Relaxed structures: Fm-3m TiN(100) on Cmcm CrB(111)

8 cells of TiN(100) on 4 of CrB(111), with [001] along [10-1]; the film is strained by −3.0% and −4.8% in the plane and +1.5% along its normal. The learned potential PET-MAD placed the film on the substrate, for up to three pairs of terminations. DFT then relaxed up to 6 Å on each side of the interface, with the rest of the substrate held and the rest of the film rigid, and the same atoms of each slab alone.

The interface (48 B, 48 Cr, 48 N and 48 Ti atoms), relaxed in r2SCAN+rVV10:
192
Lattice="4.1035 0 0 -0.0086 16.1118 0 0 0 38.4" pbc="T T F"
B 0.5 3.335 7.368
B 3.575 7.363 7.368
B 2.547 11.391 7.368
B 1.519 15.419 7.368
Cr 2.511 3.879 7.682
Cr 1.483 7.907 7.682
Cr 0.455 11.935 7.682
Cr 3.53 15.963 7.682
B 3.557 2.048 7.836
B 2.529 6.075 7.836
B 1.501 10.104 7.836
B 0.473 14.131 7.836
Cr 1.499 1.387 7.965
Cr 0.471 5.415 7.965
Cr 3.546 9.443 7.965
Cr 2.518 13.471 7.965
B 2.572 2.691 9.327
B 1.544 6.719 9.327
B 0.516 10.747 9.327
B 3.591 14.775 9.327
Cr 0.493 3.324 9.523
Cr 3.568 7.352 9.523
Cr 2.54 11.38 9.523
Cr 1.512 15.408 9.523
Cr 3.584 0.855 9.846
Cr 2.556 4.883 9.846
Cr 1.528 8.911 9.846
Cr 0.5 12.939 9.846
B 1.523 1.475 10.043
B 0.495 5.503 10.043
B 3.571 9.531 10.043
B 2.543 13.559 10.043
B 0.503 2.188 11.299
B 3.578 6.216 11.299
B 2.55 10.244 11.299
B 1.522 14.272 11.299
Cr 2.554 2.796 11.457
Cr 1.526 6.824 11.457
Cr 0.498 10.852 11.457
Cr 3.574 14.88 11.457
Cr 1.527 0.34 11.858
Cr 0.499 4.368 11.858
Cr 3.574 8.396 11.858
Cr 2.546 12.424 11.858
B 3.579 0.946 12.018
B 2.551 4.973 12.018
B 1.523 9.001 12.018
B 0.495 13.029 12.018
B 2.555 1.667 13.269
B 1.527 5.695 13.269
B 0.499 9.723 13.269
B 3.575 13.751 13.269
Cr 0.503 2.273 13.428
Cr 3.579 6.301 13.428
Cr 2.551 10.329 13.428
Cr 1.523 14.357 13.428
Cr 2.55 3.85 13.832
Cr 1.501 7.881 13.862
Cr 0.487 11.911 13.882
Cr 3.579 15.932 13.854
B 1.538 0.42 13.997
B 0.495 4.459 13.983
B 3.555 8.496 14.007
B 2.544 12.517 14.02
B 0.53 1.13 15.248
B 3.576 5.18 15.238
B 2.519 9.22 15.278
B 1.53 13.228 15.291
Cr 2.592 1.736 15.418
Cr 1.519 5.781 15.415
Cr 0.461 9.815 15.447
Cr 3.59 13.829 15.45
Cr 0.537 3.331 15.756
Cr 3.545 7.367 15.792
Cr 2.547 11.375 15.846
Cr 1.564 15.395 15.821
B 2.552 3.936 15.941
B 1.465 7.984 15.988
B 3.602 15.999 16.023
B 0.484 11.99 16.054
Cr 0.577 1.241 17.298
Cr 3.629 5.212 17.3
B 2.644 0.63 17.4
B 1.573 4.599 17.397
B 0.439 8.611 17.391
Cr 2.505 9.267 17.367
B 3.584 12.702 17.389
Cr 1.552 13.336 17.37
Cr 2.625 2.769 17.619
Cr 1.485 6.749 17.635
B 0.575 3.29 17.929
B 3.484 7.308 17.937
Cr 0.414 10.811 17.881
B 2.462 11.441 17.922
Cr 3.665 14.868 17.867
B 1.583 15.496 17.918
Ti 4.044 0.826 19.71
Ti 0.079 8.692 19.705
Ti 4.007 12.806 19.717
Ti 4.089 4.781 19.757
N 0.075 10.746 20.076
Ti 2.1 10.746 20.063
Ti 1.924 14.85 20.061
N 3.96 14.868 20.087
Ti 1.988 2.787 20.316
Ti 2.099 6.753 20.302
N 2.108 8.765 20.345
N 1.988 12.819 20.321
N 1.969 0.759 20.356
N 4.061 2.787 20.405
N 2.046 4.771 20.376
N 0.022 6.741 20.42
N 2.049 10.81 22.35
Ti 2.013 12.822 22.317
N 4.065 12.821 22.335
Ti 2 0.726 22.391
N 4.053 0.732 22.431
N 2.018 2.749 22.429
Ti 4.066 2.749 22.431
Ti 0.003 6.782 22.434
N 2.051 6.783 22.432
N 0.006 8.799 22.421
Ti 2.057 8.805 22.399
Ti -0.001 10.806 22.369
N 1.989 14.833 22.355
Ti 4.038 14.836 22.359
Ti 2.037 4.768 22.467
N 4.088 4.765 22.494
Ti 2.033 10.817 24.529
Ti 4.072 12.822 24.533
Ti 2.011 14.829 24.532
N 2.02 0.728 24.604
Ti 4.071 0.725 24.576
Ti 2.025 2.744 24.557
N 4.076 2.747 24.622
N 2.031 4.766 24.63
Ti 4.083 4.767 24.608
Ti 2.036 6.787 24.561
N 4.089 6.785 24.624
N 2.037 8.803 24.603
Ti 4.09 8.806 24.573
N 4.083 10.813 24.563
N 2.021 12.822 24.575
N 4.064 14.831 24.564
N 4.083 0.737 26.733
N 2.03 2.751 26.733
N 4.081 4.765 26.733
N 2.028 6.779 26.733
N 4.079 8.793 26.733
N 2.026 10.807 26.733
N 4.077 12.821 26.733
N 2.024 14.835 26.733
Ti 2.03 0.738 26.762
Ti 4.081 2.752 26.762
Ti 2.028 4.766 26.762
Ti 4.079 6.78 26.762
Ti 2.026 8.794 26.762
Ti 4.077 10.808 26.762
Ti 2.024 12.822 26.762
Ti 4.075 14.836 26.762
N 2.029 0.736 28.889
Ti 4.079 0.736 28.87
Ti 2.026 2.75 28.87
N 4.08 2.75 28.889
N 2.027 4.763 28.889
Ti 4.077 4.764 28.87
Ti 2.024 6.778 28.87
N 4.077 6.777 28.889
N 2.025 8.792 28.889
Ti 4.075 8.792 28.87
Ti 2.022 10.806 28.87
N 4.075 10.806 28.889
N 2.023 12.819 28.889
Ti 4.073 12.82 28.87
Ti 2.02 14.834 28.87
N 4.073 14.833 28.889
Ti 2.03 0.736 30.909
Ti 4.08 2.75 30.909
Ti 2.028 4.764 30.909
Ti 4.078 6.778 30.909
Ti 2.026 8.792 30.909
Ti 4.076 10.806 30.909
Ti 2.023 12.82 30.909
Ti 4.074 14.834 30.909
N 4.082 0.738 31.138
N 2.029 2.752 31.138
N 4.08 4.766 31.138
N 2.027 6.779 31.138
N 4.078 8.793 31.138
N 2.025 10.807 31.138
N 4.075 12.821 31.138
N 2.023 14.835 31.138

The strained slab of Fm-3m TiN(100) alone (48 N and 48 Ti atoms), relaxed in r2SCAN+rVV10:
96
Lattice="4.1035 0 0 -0.0086 16.1118 0 0 0 24" pbc="T T F"
N 2.022 0.743 6.558
N 4.073 2.757 6.558
N 2.02 4.771 6.558
N 4.071 6.785 6.558
N 2.018 8.799 6.558
N 4.068 10.813 6.558
N 2.015 12.827 6.558
N 4.066 14.841 6.558
Ti 4.074 0.743 6.759
Ti 2.021 2.757 6.759
Ti 4.072 4.771 6.759
Ti 2.019 6.785 6.759
Ti 4.069 8.799 6.759
Ti 2.017 10.813 6.759
Ti 4.067 12.827 6.759
Ti 2.014 14.841 6.759
Ti 2.022 0.743 8.829
N 4.074 0.743 8.753
N 2.021 2.757 8.753
Ti 4.073 2.757 8.829
Ti 2.02 4.771 8.829
N 4.072 4.771 8.753
N 2.019 6.785 8.753
Ti 4.071 6.785 8.829
Ti 2.018 8.799 8.829
N 4.069 8.799 8.753
N 2.017 10.813 8.753
Ti 4.068 10.813 8.829
Ti 2.015 12.827 8.829
N 4.067 12.827 8.753
N 2.014 14.841 8.753
Ti 4.066 14.841 8.829
Ti 4.074 0.743 10.872
Ti 2.021 2.757 10.872
Ti 4.072 4.771 10.872
Ti 2.019 6.785 10.872
Ti 4.069 8.799 10.872
Ti 2.017 10.813 10.872
Ti 4.067 12.827 10.872
Ti 2.014 14.841 10.872
N 2.022 0.743 10.961
N 4.073 2.757 10.961
N 2.02 4.771 10.961
N 4.071 6.785 10.961
N 2.018 8.799 10.961
N 4.068 10.813 10.961
N 2.015 12.827 10.961
N 4.066 14.841 10.961
Ti 2.022 0.744 13.088
N 4.074 0.743 13.06
N 2.022 2.757 13.06
Ti 4.073 2.758 13.088
Ti 2.02 4.772 13.088
N 4.072 4.771 13.06
N 2.019 6.785 13.06
Ti 4.07 6.786 13.088
Ti 2.018 8.8 13.088
N 4.07 8.799 13.06
N 2.017 10.813 13.06
Ti 4.068 10.814 13.088
Ti 2.015 12.828 13.088
N 4.068 12.827 13.06
N 2.015 14.841 13.06
Ti 4.066 14.841 13.088
N 2.021 0.741 15.216
Ti 4.071 0.741 15.196
Ti 2.018 2.755 15.196
N 4.071 2.755 15.216
N 2.018 4.769 15.216
Ti 4.069 4.769 15.196
Ti 2.016 6.783 15.196
N 4.069 6.783 15.216
N 2.016 8.797 15.216
Ti 4.066 8.797 15.196
Ti 2.014 10.811 15.196
N 4.067 10.811 15.216
N 2.014 12.825 15.216
Ti 4.064 12.825 15.196
Ti 2.011 14.839 15.196
N 4.065 14.839 15.216
Ti 2.021 0.742 17.235
Ti 4.072 2.756 17.235
Ti 2.019 4.769 17.235
Ti 4.07 6.784 17.235
Ti 2.017 8.797 17.235
Ti 4.068 10.811 17.235
Ti 2.015 12.825 17.235
Ti 4.066 14.839 17.235
N 4.074 0.743 17.464
N 2.021 2.757 17.464
N 4.071 4.771 17.464
N 2.018 6.785 17.464
N 4.069 8.799 17.464
N 2.016 10.813 17.464
N 4.067 12.827 17.464
N 2.014 14.841 17.464
